Relaxed surfaces of CrAl2O36Bi8Si9 (Pm)

Miller indices refer to the conventional cell with roughly a = 6.9 Å, b = 19.3 Å, c = 6.9 Å, beta = 120.0°. A slab's termination, or an adsorbate's site, needn't be the most stable one. Unless it was free, the lattice is the bulk crystal's, which may come from another functional.

A (010) slab (2 Al, 8 Bi, 1 Cr, 36 O and 9 Si atoms), relaxed in r2SCAN with the first 28 atoms held:
56
Lattice="6.8408 0 0 -3.3885 5.9841 0 0 0 34.178" pbc="T T F"
Bi 3.434 2.014 6.183
O 4.352 0.508 7.198
O 4.269 3.566 7.206
O 1.704 1.964 7.255
Si 5.161 0.381 8.598
Si 1.162 1.261 8.608
O -0.458 1.464 8.6
Si 3.963 4.352 8.591
O 2.414 4.863 8.609
O -1.901 5.657 8.589
O 4.273 0.516 9.92
O 4.301 3.522 9.914
O 1.658 1.977 9.969
Bi 0.239 3.715 10.661
Bi 3.614 2.052 11.253
O -0.927 2.525 11.955
O 1.787 3.781 12.019
O -0.73 5.422 12.137
O 5.16 0.368 13.469
O 1.108 1.127 13.469
Al -0.61 1.708 13.469
O 3.962 4.484 13.469
Al 2.112 4.677 13.469
Cr -1.641 5.581 13.469
O -0.73 5.422 14.801
O 1.787 3.781 14.92
O -0.927 2.525 14.984
Bi 3.614 2.052 15.686
Bi 0.238 3.715 16.277
O 4.272 0.517 17.021
O 1.66 1.979 16.972
O 4.302 3.52 17.027
Si 5.149 0.407 18.36
Si 1.189 1.268 18.355
O -0.448 1.473 18.371
Si 3.948 4.332 18.366
O 2.404 4.871 18.356
O -1.904 5.65 18.378
O 4.28 0.484 19.716
O 1.726 2.031 19.667
O 4.319 3.524 19.712
Bi 0.012 4.017 20.461
Bi 3.439 2.014 20.981
O -0.896 2.548 21.748
O 1.721 3.941 21.759
O -0.752 5.525 21.772
O 5.357 0.355 22.99
O 1.035 1.146 23.001
Si -0.508 1.667 23.035
O 3.904 4.549 22.997
Si 2.283 4.739 23.036
Si -1.718 5.627 23.05
O -0.787 2.424 24.442
O 1.777 4.125 24.45
O -0.944 5.49 24.469
Bi 0.016 3.993 25.47

A (010) slab with OH added as an adsorbate (2 Al, 8 Bi, 1 Cr, 1 H, 37 O and 9 Si atoms, net moment 1 μB), relaxed in r2SCAN with the first 28 atoms held:
58
Lattice="6.8408 0 0 -3.3885 5.9841 0 0 0 34.178" pbc="T T F"
Bi 3.434 2.014 6.183
O 4.352 0.508 7.198
O 4.269 3.566 7.206
O 1.704 1.964 7.255
Si 5.161 0.381 8.598
Si 1.162 1.261 8.608
O -0.458 1.464 8.6
Si 3.963 4.352 8.591
O 2.414 4.863 8.609
O -1.901 5.657 8.589
O 4.273 0.516 9.92
O 4.301 3.522 9.914
O 1.658 1.977 9.969
Bi 0.239 3.715 10.661
Bi 3.614 2.052 11.253
O -0.927 2.525 11.955
O 1.787 3.781 12.019
O -0.73 5.422 12.137
O 5.16 0.368 13.469
O 1.108 1.127 13.469
Al -0.61 1.708 13.469
O 3.962 4.484 13.469
Al 2.112 4.677 13.469
Cr -1.641 5.581 13.469
O -0.73 5.422 14.801
O 1.787 3.781 14.92
O -0.927 2.525 14.984
Bi 3.614 2.052 15.686
Bi 0.239 3.715 16.277
O 4.277 0.514 17.013
O 1.661 1.978 16.971
O 4.305 3.517 17.029
Si 5.15 0.404 18.356
Si 1.189 1.267 18.354
O -0.448 1.47 18.371
Si 3.95 4.332 18.366
O 2.405 4.868 18.354
O -1.903 5.65 18.376
O 4.273 0.481 19.707
O 1.728 2.03 19.666
O 4.321 3.526 19.713
Bi 0.029 4.01 20.467
Bi 3.449 2.016 20.978
O -0.883 2.505 21.704
O 1.758 3.93 21.743
O -0.726 5.49 21.815
O 5.366 0.334 22.985
O 1.038 1.144 22.991
Si -0.513 1.654 23.018
O 3.922 4.539 23.033
Si 2.297 4.722 23.038
Si -1.71 5.627 23.077
O -0.833 2.446 24.389
O 1.77 4.085 24.431
O -0.934 5.588 24.515
Bi 0.021 3.952 25.473
H 1.926 2.579 26.449
O 1.119 2.748 26.966

A (010) slab (2 Al, 8 Bi, 1 Cr, 36 O and 9 Si atoms), relaxed in HSE06+D4 with the first 28 atoms held:
56
Lattice="6.8408 0 0 -3.3885 5.9841 0 0 0 34.178" pbc="T T F"
Bi 0.012 3.998 6.184
O -0.818 2.449 7.218
O 1.765 4.084 7.216
O -0.901 5.501 7.212
O 5.348 0.354 8.62
O 1.029 1.152 8.612
Si -0.517 1.663 8.603
O 3.903 4.549 8.615
Si 2.285 4.74 8.605
Si -1.725 5.634 8.6
O -0.87 2.502 9.926
O 1.744 4.002 9.924
O -0.828 5.528 9.927
Bi 3.436 2.012 10.719
Bi 0.008 4.015 11.186
O 4.274 0.484 11.966
O 1.727 2.035 12.016
O 4.32 3.517 11.971
Si 5.149 0.404 13.319
Si 1.186 1.267 13.324
O -0.45 1.471 13.305
Si 3.948 4.333 13.313
O 2.404 4.869 13.32
O -1.905 5.65 13.297
O 4.273 0.516 14.659
O 1.658 1.977 14.708
O 4.301 3.522 14.653
Bi 0.239 3.715 15.4
Bi 3.613 2.052 15.965
O -0.923 2.515 16.656
O 1.774 3.784 16.74
O -0.763 5.415 16.836
O 5.152 0.373 18.168
O 1.108 1.111 18.16
Al -0.601 1.695 18.159
O 3.955 4.487 18.155
Al 2.109 4.688 18.173
Cr -1.659 5.572 18.154
O -0.759 5.403 19.462
O 1.799 3.8 19.62
O -0.91 2.515 19.664
Bi 3.629 2.04 20.3
Bi 0.251 3.697 20.962
O 4.208 0.496 21.643
O 1.692 1.992 21.589
O 4.331 3.414 21.699
Si 5.163 0.367 22.913
Si 1.173 1.224 22.907
O -0.445 1.434 22.875
Si 3.953 4.325 22.949
O 2.411 4.848 22.871
O -1.904 5.621 22.901
O 4.404 0.514 24.336
O 1.701 1.891 24.281
O 4.209 3.593 24.372
Bi 3.43 1.985 25.336

A (010) slab with OH added as an adsorbate (2 Al, 8 Bi, 1 Cr, 1 H, 37 O and 9 Si atoms, net moment 1 μB), relaxed in HSE06+D4 with the first 28 atoms held:
58
Lattice="6.8408 0 0 -3.3885 5.9841 0 0 0 34.178" pbc="T T F"
Bi 0.012 3.998 6.184
O -0.818 2.449 7.218
O 1.765 4.084 7.216
O -0.901 5.501 7.212
O 5.348 0.354 8.62
O 1.029 1.152 8.612
Si -0.517 1.663 8.603
O 3.903 4.549 8.615
Si 2.285 4.74 8.605
Si -1.725 5.634 8.6
O -0.87 2.502 9.926
O 1.744 4.002 9.924
O -0.828 5.528 9.927
Bi 3.436 2.012 10.719
Bi 0.008 4.015 11.186
O 4.274 0.484 11.966
O 1.727 2.035 12.016
O 4.32 3.517 11.971
Si 5.149 0.404 13.319
Si 1.186 1.267 13.324
O -0.45 1.471 13.305
Si 3.948 4.333 13.313
O 2.404 4.869 13.32
O -1.905 5.65 13.297
O 4.273 0.516 14.659
O 1.658 1.977 14.708
O 4.301 3.522 14.653
Bi 0.239 3.715 15.4
Bi 3.612 2.052 15.964
O -0.923 2.52 16.659
O 1.778 3.789 16.736
O -0.763 5.418 16.838
O 5.15 0.377 18.167
O 1.106 1.114 18.159
Al -0.604 1.698 18.161
O 3.954 4.491 18.158
Al 2.108 4.692 18.171
Cr -1.661 5.577 18.154
O -0.762 5.408 19.464
O 1.792 3.8 19.613
O -0.91 2.516 19.667
Bi 3.633 2.057 20.309
Bi 0.249 3.707 20.96
O 4.216 0.501 21.629
O 1.695 2.008 21.612
O 4.342 3.451 21.688
Si 5.157 0.368 22.91
Si 1.157 1.249 22.93
O -0.462 1.447 22.879
O 2.417 4.855 22.871
O -1.906 5.648 22.939
Si 3.96 4.343 22.954
O 4.368 0.489 24.317
O 1.639 1.965 24.305
O 4.23 3.588 24.36
Bi 3.451 1.984 25.329
H -1.488 3.154 26.533
O 4.903 2.402 26.952
